Relaxed point defects in HfGeNi (F-43m)

Each is one defect in a periodic cell, named by the atoms that it adds and removes. Nearby atoms may have rearranged, and its site needn't be the most stable one. Unless it was free, the lattice is the bulk crystal's, which may come from another functional.

Ge in place of one Ni atom (Ge37Hf36Ni35, charge +4), relaxed in r2SCAN+rVV10:
108
Lattice="0 -5.8006 11.6011 11.6011 0 5.8006 -5.8006 11.6011 0" pbc="T T T"
Ge 1.453 1.451 1.447
Ni -1.439 4.339 1.435
Hf -2.898 5.788 2.897
Ge -0.001 5.832 2.899
Ge -2.901 8.667 2.892
Hf 0.004 8.715 2.904
Ge -0.101 -0.097 2.992
Hf 2.995 -0.093 2.993
Hf -0.096 2.995 2.998
Ge 2.99 2.995 2.992
Ni 1.438 -1.441 4.335
Ni -1.444 1.434 4.34
Ni 4.337 1.466 4.34
Ni 1.462 4.344 4.342
Ni -1.447 7.252 4.34
Ni 4.353 7.258 4.352
Ni 1.451 10.161 4.351
Hf 0.002 0.001 5.839
Ge 2.893 -0.002 5.832
Hf 5.788 -0.003 5.801
Ge 8.668 -0.002 5.799
Ge -0.003 2.898 5.831
Hf 2.893 2.899 5.844
Ge 5.782 2.903 5.802
Hf 8.66 2.891 5.804
Ge -2.897 5.794 5.777
Hf 0.004 5.806 5.8
Ge 2.904 5.802 5.803
Hf 5.799 5.792 5.801
Hf -2.894 8.699 5.786
Ge -0.004 8.703 5.796
Hf 2.897 8.699 5.802
Ge 5.799 8.666 5.795
Ni 4.342 -1.451 7.25
Ni 7.231 1.446 7.249
Ni -1.447 4.349 7.241
Ni 7.256 7.237 7.247
Ni -4.344 7.252 7.23
Ni 1.448 7.254 7.246
Ni 1.448 1.447 7.266
Ni 4.346 4.348 7.253
Ni 4.359 10.16 7.261
Hf 0.01 -2.905 8.659
Ge 2.899 -2.902 8.665
Ge -0.01 0 8.713
Hf 2.899 0 8.714
Ge 5.777 -0.005 8.704
Hf 8.655 -0.004 8.698
Ge -2.895 2.897 8.695
Hf 0.002 2.904 8.71
Ge 2.896 2.901 8.717
Hf 5.786 2.896 8.707
Ge 8.665 2.893 8.698
Hf -2.897 5.8 8.653
Ge 0.003 5.795 8.696
Hf 2.9 5.802 8.698
Ge 5.798 5.781 8.695
Hf 0.002 8.698 8.694
Ge 2.896 8.695 8.703
Hf 5.805 8.656 8.693
Ni 7.254 4.343 10.143
Ni 4.356 7.246 10.144
Ni 1.437 -1.459 10.164
Ni 7.243 -1.453 10.152
Ni 4.345 1.449 10.159
Ni -1.45 1.45 10.153
Ni -4.335 4.361 10.157
Ni 1.456 4.356 10.152
Ni -1.457 7.238 10.155
Ge -0.095 -2.808 11.506
Hf 3.001 -2.803 11.504
Ge -2.805 5.708 11.501
Ge 5.832 -2.9 11.6
Hf 8.714 -2.902 11.595
Hf 0.006 0.042 11.608
Ge 2.898 0.034 11.605
Hf 5.803 0.005 11.605
Ge 8.696 -0.009 11.601
Hf -2.9 2.861 11.601
Ge 0.002 2.916 11.597
Hf 2.909 2.916 11.605
Ge 5.799 2.899 11.599
Hf 8.697 2.895 11.6
Hf 0.046 5.807 11.602
Ge 2.919 5.803 11.597
Hf 5.808 5.793 11.585
Ge 5.798 8.697 11.583
Ni 7.25 1.451 13.05
Ni -1.458 4.364 13.037
Ni 7.269 -4.347 13.054
Ni 4.342 -1.456 13.066
Ni 10.155 -1.45 13.051
Ni 1.45 1.47 13.055
Ni 4.36 4.357 13.052
Hf 5.843 -2.901 14.498
Ge 8.715 -2.893 14.499
Hf 2.902 0.046 14.503
Ge 5.802 0.002 14.506
Hf 8.698 0.003 14.496
Ge 2.905 2.92 14.504
Hf 5.807 2.899 14.496
Ge 0.032 5.806 14.5
Hf 2.916 5.802 14.501
Ge 5.806 5.8 14.465
Ni 10.167 -4.337 15.962
Ni 7.251 -1.452 15.952
Hf 5.712 5.704 17.309
Ge 8.699 -0.015 17.391

One interstitial Hf atom (Ge36Hf37Ni36, charge +4), relaxed in r2SCAN+rVV10:
109
Lattice="0 -5.8006 11.6011 11.6011 0 5.8006 -5.8006 11.6011 0" pbc="T T T"
Ni 1.45 1.448 1.437
Ni -1.454 4.347 1.449
Ge 0.008 -0.006 2.849
Hf 2.921 -0.002 2.875
Hf -0.002 2.889 2.864
Ge 2.891 2.893 2.901
Hf -2.899 5.815 2.895
Ge -0.011 5.796 2.914
Hf 2.878 5.793 2.908
Ge -2.882 8.687 2.892
Hf 0.004 8.702 2.916
Ge 0.004 11.594 2.906
Ni 1.506 -1.497 4.297
Ni 4.346 1.441 4.353
Ni -1.448 1.451 4.395
Ni 1.443 4.346 4.353
Ni 4.339 7.243 4.35
Ni -1.444 7.25 4.357
Ni 1.454 10.149 4.355
Hf 0.146 -0.138 5.66
Ge 0.06 2.973 5.731
Ge 2.948 -0.002 5.797
Hf 5.818 -0.003 5.802
Ge 8.705 -0.008 5.788
Hf 2.927 2.889 5.808
Ge 5.791 2.88 5.814
Hf 8.703 2.877 5.801
Ge -2.902 5.844 5.8
Hf 0.003 5.838 5.815
Ge 2.889 5.797 5.807
Hf 5.775 5.798 5.815
Ge 8.691 5.791 5.839
Hf -2.875 8.703 5.803
Ge 0.007 8.714 5.807
Hf 2.904 8.698 5.803
Ge 5.802 8.695 5.791
Hf -1.449 1.444 7.25
Ni 7.253 7.248 7.238
Ni -4.345 7.256 7.247
Ni 4.358 10.152 7.241
Ni 4.36 -1.439 7.258
Ni 7.258 1.446 7.255
Ni 1.401 1.45 7.254
Ni -1.449 4.315 7.254
Ni 4.337 4.349 7.255
Ni 1.452 7.265 7.259
Hf -0.002 -2.935 8.694
Ge 2.901 -2.883 8.698
Hf 5.81 -2.879 8.711
Hf 2.935 0.01 8.698
Ge 5.814 0.009 8.706
Hf 8.718 0 8.668
Ge 2.935 2.907 8.708
Hf 5.795 2.901 8.688
Ge 8.699 2.899 8.66
Hf -2.889 5.841 8.7
Hf 2.914 5.827 8.705
Ge 5.786 5.813 8.687
Ge 0.002 5.857 8.707
Ge 2.906 8.709 8.703
Hf 5.806 8.688 8.677
Ge 0.066 -0.072 8.771
Ge -2.971 2.973 8.762
Hf 0.132 3.046 8.84
Ni -1.453 1.447 10.103
Ni -4.346 4.349 10.145
Ni 7.203 4.4 10.104
Ni 1.449 -1.447 10.151
Ni 7.252 -1.442 10.156
Ni 4.347 1.455 10.157
Ni 1.495 4.408 10.203
Ni -1.448 7.268 10.153
Ni 4.356 7.265 10.153
Ge 8.631 -0.069 11.535
Hf 8.568 3.043 11.469
Ge -0.005 -2.903 11.585
Hf 2.897 -2.898 11.6
Ge 5.798 -2.893 11.608
Hf 8.706 -2.93 11.61
Hf -0.009 0.005 11.635
Ge 2.882 0.003 11.603
Hf 5.763 0.003 11.615
Hf -2.889 2.893 11.627
Ge -0.003 2.903 11.647
Hf 2.899 2.902 11.624
Ge 5.757 2.9 11.599
Hf -5.793 5.793 11.58
Ge -2.895 5.799 11.592
Hf 0.002 5.827 11.621
Ge 2.911 5.81 11.62
Hf 5.787 5.807 11.602
Ge 5.807 8.664 11.594
Ni -1.441 4.349 13.046
Ni 7.252 -4.345 13.064
Ni 4.335 -1.449 13.055
Ni 10.154 -1.404 13.052
Ni 1.44 1.447 13.059
Ni 7.295 1.449 13.052
Ni 4.354 4.345 13.057
Hf 5.776 -2.92 14.505
Ge 8.696 -2.948 14.503
Ge 5.747 -0.011 14.507
Ge 2.886 2.893 14.508
Hf 5.766 2.885 14.501
Hf 2.901 5.785 14.505
Ge 5.803 5.785 14.492
Hf 8.56 -0.143 14.642
Ni 10.155 -4.358 15.943
Ni 7.196 -1.504 16.002

One interstitial Ni atom (Ge36Hf36Ni37, charge +2, atomic moments summing to 1.9 μB), relaxed in r2SCAN+rVV10:
109
Lattice="0 -5.8006 11.6011 11.6011 0 5.8006 -5.8006 11.6011 0" pbc="T T T"
Ni -1.452 4.35 1.45
Ni 1.448 1.45 1.45
Ge 0.004 -0.005 2.884
Hf 2.911 -0.003 2.889
Hf 0.002 2.901 2.894
Ge 2.897 2.897 2.9
Hf -2.899 5.809 2.894
Ge -0.004 5.799 2.901
Hf 2.897 5.803 2.899
Ge -2.892 8.692 2.891
Hf 0.002 8.699 2.906
Ge 0.002 11.597 2.903
Ni 1.48 -1.478 4.321
Ni 1.453 4.355 4.345
Ni 4.349 7.25 4.348
Ni 4.345 1.444 4.354
Ni -1.45 1.451 4.394
Ni -1.447 7.245 4.355
Ni 1.451 10.151 4.353
Hf 0.07 -0.068 5.732
Ge 2.913 -0.005 5.796
Hf 5.807 -0.001 5.804
Ge 8.7 -0.003 5.798
Ge 0.024 2.925 5.775
Hf 2.905 2.899 5.799
Ge 5.79 2.89 5.808
Hf 8.701 2.889 5.806
Ge -2.906 5.812 5.796
Hf 0.005 5.806 5.802
Ge 2.895 5.799 5.801
Hf 5.787 5.798 5.808
Ge 8.693 5.794 5.81
Hf -2.888 8.697 5.801
Ge 0.001 8.703 5.8
Hf 2.902 8.7 5.803
Ge 5.799 8.7 5.797
Ni 7.253 7.249 7.24
Ni -4.348 7.253 7.249
Ni 4.349 -1.444 7.252
Ni -1.445 1.449 7.252
Ni 7.254 1.448 7.258
Ni 1.406 1.451 7.252
Ni -1.45 4.307 7.252
Ni 4.339 4.349 7.254
Ni 1.446 7.253 7.253
Ni 4.352 10.156 7.251
Hf 0.005 -2.906 8.703
Ge 2.899 -2.898 8.699
Hf 5.8 -2.895 8.701
Ge 0.025 -0.026 8.728
Hf 2.908 0 8.705
Ge 5.799 0.002 8.7
Hf 8.702 -0.004 8.697
Ge -2.929 2.925 8.724
Ge 2.909 2.907 8.707
Hf 5.794 2.899 8.693
Ge 8.695 2.903 8.688
Hf -2.9 5.808 8.703
Ge 0.002 5.814 8.706
Hf 2.908 5.815 8.705
Ge 5.792 5.806 8.695
Ge 2.899 8.703 8.701
Hf 5.803 8.694 8.689
Hf 0.071 2.971 8.774
Ni 7.245 -1.452 10.149
Ni -1.451 1.45 10.107
Ni 7.223 4.379 10.124
Ni -1.45 7.252 10.149
Ni 1.456 -1.453 10.157
Ni 4.349 1.454 10.153
Ni -4.355 4.357 10.154
Ni 1.479 4.382 10.182
Ni 4.353 7.263 10.156
Hf 8.632 2.966 11.535
Hf 0 -5.798 11.598
Ge -0.003 -2.901 11.599
Hf 2.904 -2.902 11.604
Ge 5.799 -2.9 11.602
Hf 8.702 -2.901 11.605
Hf 0.001 -0.002 11.609
Ge 2.896 0 11.601
Hf 5.794 -0.003 11.601
Ge 8.674 -0.025 11.576
Hf -2.9 2.902 11.605
Ge 0.001 2.904 11.615
Hf 2.905 2.901 11.614
Ge 5.784 2.905 11.596
Ge -2.9 5.799 11.599
Hf 0.004 5.813 11.612
Ge 2.906 5.809 11.611
Hf 5.793 5.808 11.604
Ge 5.805 8.69 11.595
Ni -1.443 4.348 13.045
Ni 7.256 -4.344 13.058
Ni 4.35 -1.447 13.053
Ni 10.154 -1.404 13.054
Ni 7.29 1.449 13.051
Ni 1.444 1.451 13.05
Ni 4.357 4.349 13.055
Hf 5.79 -2.911 14.504
Ge 8.695 -2.914 14.505
Ge 5.782 -0.007 14.505
Ge 2.896 2.9 14.503
Hf 5.795 2.899 14.505
Hf 2.904 5.796 14.504
Ge 5.799 5.8 14.499
Hf 8.631 -0.068 14.569
Ni 10.152 -4.347 15.948
Ni 7.22 -1.479 15.98

One interstitial Ni atom (Ge36Hf36Ni37, charge +4), relaxed in r2SCAN+rVV10:
109
Lattice="0 -5.8006 11.6011 11.6011 0 5.8006 -5.8006 11.6011 0" pbc="T T T"
Ni 1.448 1.449 1.448
Ni -1.453 4.348 1.449
Ge 0.011 -0.004 2.881
Hf 2.912 -0.006 2.887
Ge 5.806 -0.001 2.903
Hf -0.001 2.897 2.889
Ge 2.898 2.901 2.9
Hf -2.901 5.805 2.893
Ge -0.004 5.801 2.901
Hf 2.893 5.799 2.899
Ge -2.89 8.694 2.891
Hf 0 8.692 2.909
Ni 1.482 -1.479 4.32
Ni 1.449 4.35 4.348
Ni 4.346 7.249 4.348
Ni 4.346 1.441 4.353
Ni -1.449 1.451 4.4
Ni -1.449 7.239 4.357
Ni 1.451 10.148 4.354
Hf 0.077 -0.064 5.729
Ge 2.919 -0.004 5.791
Hf 5.81 -0.005 5.805
Ge 8.7 0.001 5.799
Ge 0.033 2.932 5.766
Hf 2.911 2.896 5.799
Ge 5.794 2.894 5.808
Hf 8.701 2.886 5.805
Ge -2.906 5.808 5.791
Hf 0.006 5.804 5.803
Ge 2.897 5.802 5.802
Hf 5.786 5.796 5.807
Ge 8.69 5.794 5.811
Ge -5.789 8.695 5.79
Hf -2.884 8.694 5.801
Ge 0.002 8.705 5.8
Hf 2.901 8.695 5.805
Ge 5.8 8.704 5.797
Ni -1.441 1.447 7.246
Ni 7.252 7.247 7.24
Ni -4.348 7.251 7.247
Ni 4.352 10.155 7.25
Ni 4.351 -1.447 7.253
Ni 1.407 1.45 7.251
Ni 7.257 1.446 7.258
Ni -1.449 4.283 7.252
Ni 4.339 4.348 7.255
Ni 1.444 7.249 7.256
Hf 0.006 -2.91 8.702
Ge 2.902 -2.896 8.7
Hf 5.8 -2.899 8.701
Ge 0.035 -0.018 8.737
Hf 2.913 -0.005 8.701
Ge 5.801 0.006 8.702
Hf 8.704 -0.009 8.695
Ge -2.933 2.933 8.728
Ge 2.917 2.916 8.71
Hf 5.795 2.894 8.69
Ge 8.694 2.91 8.685
Hf -2.898 5.804 8.701
Ge 0.006 5.812 8.709
Hf 2.91 5.814 8.706
Ge 5.793 5.81 8.696
Ge 2.899 8.707 8.702
Hf 5.802 8.692 8.687
Hf 0.079 2.961 8.78
Ni -1.454 1.452 10.104
Ni -4.353 4.355 10.149
Ni 7.223 4.376 10.124
Ni -1.449 7.248 10.147
Ni 1.454 -1.452 10.155
Ni 7.247 -1.452 10.151
Ni 4.348 1.452 10.152
Ni 1.48 4.38 10.183
Ni 4.354 7.264 10.157
Hf 8.621 2.951 11.53
Ge -0.001 -2.897 11.599
Hf 2.905 -2.907 11.602
Ge 5.8 -2.896 11.603
Hf 8.704 -2.902 11.606
Hf -0.003 -0.007 11.611
Ge 2.896 0.004 11.602
Hf 5.789 -0.008 11.601
Ge 8.668 -0.019 11.568
Hf -2.902 2.899 11.607
Ge 0.005 2.913 11.621
Hf 2.902 2.895 11.615
Ge 5.777 2.913 11.593
Ge -2.897 5.802 11.6
Hf 0.006 5.812 11.614
Ge 2.906 5.815 11.611
Hf 5.792 5.804 11.603
Ni -1.442 4.345 13.045
Ni 7.258 -4.344 13.06
Ni 4.347 -1.448 13.052
Ni 10.158 -1.385 13.055
Ni 1.442 1.449 13.051
Ni 7.285 1.447 13.051
Ni 4.354 4.348 13.054
Hf 5.79 -2.914 14.502
Ge 8.693 -2.905 14.509
Ge 5.778 -0.006 14.51
Ge 2.895 2.903 14.504
Hf 5.789 2.895 14.502
Hf 2.904 5.791 14.505
Ge 5.799 5.803 14.499
Hf 8.625 -0.059 14.57
Ni 10.152 -4.346 15.944
Ni 7.221 -1.479 15.978
Hf 5.799 5.801 17.394

Ge in place of one Ni atom (Ge37Hf36Ni35, charge +3, atomic moments summing to 0.8 μB), loosely relaxed in r2SCAN+rVV10:
108
Lattice="0 -5.8006 11.6011 11.6011 0 5.8006 -5.8006 11.6011 0" pbc="T T T"
Ni -1.444 4.344 1.431
Ge 1.445 1.505 1.459
Hf -2.897 5.786 2.899
Ge -0.001 5.833 2.899
Ge -2.9 8.668 2.893
Hf 0.004 8.714 2.905
Ge -0.099 -0.101 2.995
Hf 2.979 -0.088 2.977
Hf -0.113 3.008 3.014
Ge 2.989 3.001 2.994
Ni 1.443 -1.449 4.337
Ni -1.451 1.427 4.347
Ni 4.333 1.464 4.336
Ni 1.466 4.348 4.346
Ni -1.447 7.252 4.34
Ni 4.354 7.258 4.352
Ni 1.452 10.161 4.35
Hf 0 -0.002 5.835
Ge 2.893 -0.005 5.824
Hf 5.789 -0.003 5.797
Ge 8.675 -0.003 5.797
Ge -0.004 2.897 5.831
Hf 2.891 2.898 5.843
Ge 5.781 2.901 5.798
Hf 8.662 2.891 5.806
Ge -2.897 5.79 5.778
Hf 0.003 5.804 5.8
Ge 2.905 5.801 5.802
Hf 5.8 5.792 5.801
Hf -2.895 8.696 5.787
Ge -0.004 8.702 5.794
Hf 2.896 8.699 5.802
Ge 5.798 8.668 5.794
Ni 4.342 -1.451 7.245
Ni 7.232 1.444 7.247
Ni -1.446 4.347 7.243
Ni -4.344 7.247 7.232
Ni 7.255 7.238 7.247
Ni 1.449 7.254 7.246
Ni 1.448 1.446 7.265
Ni 4.347 4.348 7.252
Ni 4.359 10.154 7.257
Hf 0.011 -2.907 8.659
Ge 2.901 -2.902 8.664
Ge -0.009 -0.002 8.713
Hf 2.9 -0.002 8.711
Ge 5.779 -0.009 8.702
Hf 8.66 -0.005 8.699
Ge -2.896 2.896 8.695
Hf 0.001 2.904 8.71
Ge 2.896 2.901 8.717
Hf 5.787 2.894 8.705
Ge 8.663 2.892 8.7
Hf -2.896 5.796 8.66
Ge 0.003 5.792 8.696
Hf 2.899 5.802 8.698
Ge 5.797 5.78 8.695
Hf 0.001 8.699 8.694
Ge 2.895 8.696 8.703
Hf 5.803 8.657 8.694
Ni 7.249 4.342 10.143
Ni -1.452 7.234 10.147
Ni 4.355 7.245 10.144
Ni 1.438 -1.455 10.158
Ni 7.245 -1.455 10.151
Ni 4.345 1.449 10.157
Ni -1.451 1.45 10.152
Ni -4.342 4.355 10.155
Ni 1.457 4.354 10.151
Ge -0.092 -2.8 11.503
Hf 3.01 -2.801 11.494
Ge -2.809 5.706 11.502
Ge 5.832 -2.901 11.597
Hf 8.713 -2.902 11.596
Hf 0.005 0.042 11.607
Ge 2.898 0.032 11.603
Hf 5.803 0.002 11.603
Ge 8.696 -0.013 11.601
Hf -2.9 2.863 11.6
Ge 0.002 2.917 11.597
Hf 2.91 2.916 11.604
Ge 5.798 2.898 11.597
Hf 8.699 2.897 11.599
Hf 0.041 5.804 11.599
Ge 2.918 5.8 11.596
Hf 5.807 5.792 11.587
Ge 5.799 8.695 11.584
Ni 7.25 1.45 13.048
Ni -1.457 4.359 13.04
Ni 7.268 -4.35 13.053
Ni 4.344 -1.454 13.068
Ni 10.153 -1.453 13.052
Ni 1.451 1.472 13.054
Ni 4.36 4.356 13.053
Hf 5.841 -2.903 14.495
Ge 8.715 -2.895 14.502
Hf 2.901 0.046 14.503
Ge 5.802 -0.001 14.507
Hf 8.698 0.003 14.496
Ge 2.905 2.921 14.504
Hf 5.807 2.897 14.495
Ge 0.024 5.802 14.498
Hf 2.915 5.804 14.503
Ge 5.804 5.798 14.472
Ni 10.169 -4.339 15.963
Ni 7.25 -1.454 15.951
Hf 5.73 5.711 17.325
Ge 8.698 -0.015 17.389

One interstitial Ge atom (Ge37Hf36Ni36, charge +4), relaxed in r2SCAN+rVV10:
109
Lattice="0 -5.8006 11.6011 11.6011 0 5.8006 -5.8006 11.6011 0" pbc="T T T"
Ni 1.446 1.451 1.447
Ni -1.451 4.348 1.45
Ge 0.013 -0.014 2.873
Hf 2.919 -0.003 2.882
Hf 0.002 2.899 2.88
Ge 2.895 2.895 2.901
Hf -2.896 5.814 2.892
Ge -0.005 5.799 2.906
Ge -2.889 8.69 2.892
Hf 0.002 8.699 2.91
Ge 0.006 11.594 2.905
Ni 1.492 -1.485 4.313
Ni 1.465 4.368 4.333
Ni 4.347 7.25 4.345
Ni 4.344 1.442 4.357
Ni -1.447 1.451 4.395
Ni -1.445 7.244 4.359
Ni 1.453 10.149 4.352
Hf 0.102 -0.093 5.703
Ge 0.07 2.967 5.73
Ge 2.929 -0.012 5.788
Hf 5.812 -0.002 5.803
Ge 8.701 -0.006 5.792
Hf 2.918 2.897 5.8
Ge 5.791 2.887 5.809
Hf 8.705 2.881 5.807
Ge -2.914 5.822 5.788
Hf 0.005 5.82 5.807
Ge 2.894 5.799 5.802
Hf 5.78 5.798 5.812
Ge 8.683 5.784 5.823
Ge -5.785 8.682 5.785
Hf -2.879 8.696 5.803
Ge 0.003 8.708 5.8
Hf 2.902 8.7 5.802
Ge 5.799 8.696 5.794
Ni 7.255 7.247 7.237
Ni -4.346 7.255 7.25
Ni 4.355 10.155 7.247
Ni 4.351 -1.44 7.253
Ni 7.258 1.447 7.258
Ge -1.451 1.454 7.254
Ni 1.403 1.451 7.254
Ni -1.45 4.301 7.253
Ni 4.336 4.348 7.255
Ni 1.445 7.254 7.255
Hf 0.004 -2.917 8.7
Ge 2.9 -2.893 8.698
Hf 5.798 -2.892 8.698
Hf 2.922 0.003 8.702
Ge 5.805 0.005 8.701
Hf 8.708 -0.004 8.68
Ge 2.92 2.918 8.717
Hf 5.792 2.899 8.688
Ge 8.687 2.91 8.675
Hf -2.896 5.824 8.702
Ge 0.012 5.828 8.716
Hf 2.914 5.823 8.704
Ge 5.79 5.808 8.692
Ge 2.902 8.705 8.701
Hf 5.804 8.69 8.681
Ge 0.068 -0.07 8.769
Ge -2.974 2.964 8.77
Hf 0.098 2.996 8.801
Ni 7.236 -1.463 10.138
Ni -1.45 1.448 10.106
Ni 7.214 4.387 10.115
Ni -1.448 7.254 10.147
Ni 1.469 -1.466 10.169
Ni 4.349 1.454 10.154
Ni -4.366 4.37 10.164
Ni 1.486 4.393 10.19
Ni 4.355 7.267 10.158
Ge 8.628 -0.063 11.53
Hf 8.606 2.994 11.504
Hf -0.002 -5.796 11.598
Ge -0.003 -2.901 11.594
Hf 2.908 -2.905 11.608
Ge 5.802 -2.899 11.605
Hf 8.706 -2.915 11.608
Hf -0.003 -0.001 11.622
Ge 2.891 0.001 11.601
Hf 5.779 -0.001 11.604
Hf -2.898 2.9 11.619
Ge 0.01 2.913 11.627
Hf 2.906 2.899 11.621
Ge 5.774 2.912 11.588
Ge -2.898 5.798 11.598
Hf 0.004 5.821 11.62
Ge 2.91 5.807 11.615
Hf 5.789 5.812 11.604
Ni -1.44 4.346 13.045
Ni 7.261 -4.343 13.061
Ni 4.349 -1.447 13.054
Ni 10.154 -1.393 13.051
Ni 7.299 1.449 13.051
Ni 1.44 1.45 13.052
Ni 4.359 4.346 13.055
Hf 5.785 -2.918 14.504
Ge 8.687 -2.927 14.512
Hf 2.897 0.005 14.498
Ge 5.771 -0.018 14.513
Ge 2.892 2.9 14.505
Hf 5.782 2.896 14.504
Hf 2.905 5.792 14.504
Ge 5.801 5.796 14.497
Hf 8.603 -0.099 14.601
Ni 10.155 -4.348 15.942
Ni 7.212 -1.49 15.989

One Hf vacancy (Ge36Hf35Ni36, charge -4), relaxed in r2SCAN+rVV10:
107
Lattice="0 -5.8006 11.6011 11.6011 0 5.8006 -5.8006 11.6011 0" pbc="T T T"
Ni 1.485 1.484 1.481
Ni -1.455 4.36 1.456
Ge 0.001 -0.001 2.8
Hf 2.883 0 2.878
Hf 0.003 2.875 2.876
Ge 2.9 2.895 2.898
Hf -2.901 5.8 2.905
Ge -0.004 5.791 2.898
Hf 2.899 5.793 2.898
Ge -2.901 8.699 2.9
Hf 0.002 8.698 2.898
Ge -0.001 11.599 2.899
Ni 4.343 7.24 4.345
Ni 1.442 10.146 4.344
Ni 1.458 -1.452 4.361
Ni -1.453 1.459 4.363
Ni 4.358 1.452 4.354
Ni 1.45 4.352 4.354
Ni -1.445 7.248 4.355
Ge 0 -2.9 5.8
Hf 0.005 -0.001 5.779
Ge 2.909 0.001 5.791
Hf 5.831 0.004 5.799
Ge 8.803 0.001 5.799
Hf -2.901 2.903 5.808
Ge -0.001 2.898 5.795
Hf 2.905 2.9 5.796
Ge 5.806 2.908 5.801
Hf 8.725 2.88 5.8
Ge -2.904 5.802 5.809
Hf 0.003 5.799 5.803
Ge 2.9 5.806 5.801
Hf 5.802 5.823 5.804
Ge 8.698 5.799 5.801
Hf -2.895 8.703 5.802
Ge 0.007 8.702 5.798
Hf 2.925 8.726 5.802
Ge 5.8 8.795 5.802
Ni 4.361 -1.444 7.248
Ni 1.454 1.454 7.248
Ni -4.344 7.258 7.242
Ni 7.241 1.46 7.259
Ni -1.448 4.352 7.251
Ni 4.348 4.355 7.254
Ni 1.449 7.248 7.252
Ni 7.254 7.241 7.259
Ni 4.32 10.12 7.283
Hf -0.001 -2.924 8.723
Ge 2.9 -2.899 8.698
Hf 5.807 -2.897 8.7
Ge 0 -0.008 8.691
Hf 2.905 -0.001 8.697
Ge 5.807 0.003 8.699
Hf 8.73 0.003 8.679
Ge -2.905 2.899 8.704
Hf -0.005 2.898 8.701
Ge 2.897 2.901 8.699
Hf 5.804 2.906 8.705
Ge 8.698 2.902 8.703
Hf -2.924 5.803 8.729
Ge -0.008 5.798 8.702
Hf 2.901 5.807 8.705
Ge 5.797 5.809 8.71
Ge 2.901 8.702 8.7
Hf 5.801 8.725 8.682
Ni 1.457 -1.438 10.142
Ni -1.448 1.446 10.149
Ni -4.32 4.32 10.123
Ni 1.446 4.349 10.15
Ni -1.438 7.258 10.145
Ni 7.25 -1.446 10.154
Ni 4.35 1.452 10.151
Ni 7.246 4.355 10.161
Ni 4.347 7.25 10.158
Ge -0.001 -3.002 11.599
Hf 2.878 -2.925 11.601
Ge 5.794 -2.902 11.6
Hf 8.703 -2.899 11.604
Hf -0.003 -0.027 11.597
Ge 2.896 -0.009 11.596
Hf 5.803 0 11.603
Ge 8.701 -0.001 11.595
Hf -2.924 2.92 11.602
Ge -0.011 2.89 11.599
Hf 2.895 2.898 11.603
Ge 5.795 2.902 11.608
Ge -3.004 5.798 11.602
Hf -0.023 5.799 11.604
Ge 2.888 5.798 11.608
Hf 5.797 5.805 11.629
Ni 7.245 -4.349 13.048
Ni 4.353 -1.448 13.05
Ni 10.152 -1.446 13.047
Ni 1.446 1.441 13.046
Ni 4.341 4.344 13.042
Ni 7.25 1.449 13.05
Ni -1.44 4.344 13.055
Hf 5.804 -2.902 14.503
Ge 8.699 -2.901 14.501
Ge 5.798 0.005 14.503
Hf 8.703 -0.002 14.504
Ge 2.896 2.897 14.499
Hf 5.801 2.924 14.528
Hf 2.921 5.803 14.524
Ge 5.797 5.801 14.601
Ni 10.117 -4.316 15.919
Ni 7.247 -1.444 15.952
